Relaxed crystal structures

HfNbN2 (R-3m), relaxed in r2SCAN:
{"group": "R-3m", "cell": {"a": 3.163, "c": 15.505}, "sites": [["Hf", "3a", 0, 0, 0], ["Nb", "3b", 0, 0, 0.5], ["N", "6c", 0, 0, 0.2531]]}

HfNbN2 (I41/amd), relaxed in r2SCAN:
{"group": "I4_1/amd", "origin": 1, "cell": {"a": 4.475, "c": 8.932}, "sites": [["Hf", "4a", 0, 0, 0], ["Nb", "4b", 0, 0, 0.5], ["N", "8e", 0, 0, 0.2476]]}

HfTi3NbN5 (R3m), relaxed in r2SCAN:
{"group": "R3m", "cell": {"a": 3.064, "c": 37.561}, "sites": [["Hf", "3a", 0, 0, 0], ["Ti", "3a", 0, 0, 0.4022], ["Nb", "3a", 0, 0, 0.801], ["Ti", "3a", 0, 0, 0.2018], ["Ti", "3a", 0, 0, 0.5986], ["N", "3a", 0, 0, 0.7021], ["N", "3a", 0, 0, 0.0992], ["N", "3a", 0, 0, 0.5032], ["N", "3a", 0, 0, 0.9], ["N", "3a", 0, 0, 0.2982]]}

HfTi3NbN5 (Cm), relaxed in r2SCAN:
{"group": "Cm", "cell": {"a": 9.717, "b": 4.328, "c": 6.894, "beta": 135.08}, "sites": [["Nb", "2a", 0, 0, 0], ["Hf", "2a", 0.1886, 0, 0.7859], ["Ti", "2a", 0.374, 0, 0.5559], ["Ti", "2a", 0.5968, 0, 0.3894], ["Ti", "2a", 0.7914, 0, 0.1843], ["N", "2a", 0.4948, 0, -0.0144], ["N", "2a", 0.6835, 0, 0.7811], ["N", "2a", 0.8828, 0, 0.5731], ["N", "2a", 0.0905, 0, 0.3907], ["N", "2a", 0.3027, 0, 0.194]]}

HfNb4N (P4/nmm), relaxed in r2SCAN:
{"group": "P4/nmm", "origin": 2, "cell": {"a": 3.29, "c": 17.801}, "sites": [["Hf", "2c", 0.25, 0.25, 0.0633], ["N", "2c", 0.25, 0.25, 0.9412], ["Nb", "2c", 0.25, 0.25, 0.8187], ["Nb", "2c", 0.25, 0.25, 0.2658], ["Nb", "2c", 0.25, 0.25, 0.6404], ["Nb", "2c", 0.25, 0.25, 0.455]]}

HfNb4N (I4/mmm), relaxed in r2SCAN:
{"group": "I4/mmm", "cell": {"a": 3.293, "c": 18.045}, "sites": [["Hf", "2a", 0, 0, 0], ["N", "2b", 0, 0, 0.5], ["Nb", "4e", 0, 0, 0.3844], ["Nb", "4e", 0, 0, 0.2045]]}

HfTi4N5 (I4/m), relaxed in r2SCAN:
{"group": "I4/m", "cell": {"a": 6.803, "c": 4.31}, "sites": [["Hf", "2a", 0, 0, 0], ["Ti", "8h", 0.4033, 0.1964, 0], ["N", "2b", 0, 0, 0.5], ["N", "8h", 0.1015, 0.3042, 0]]}
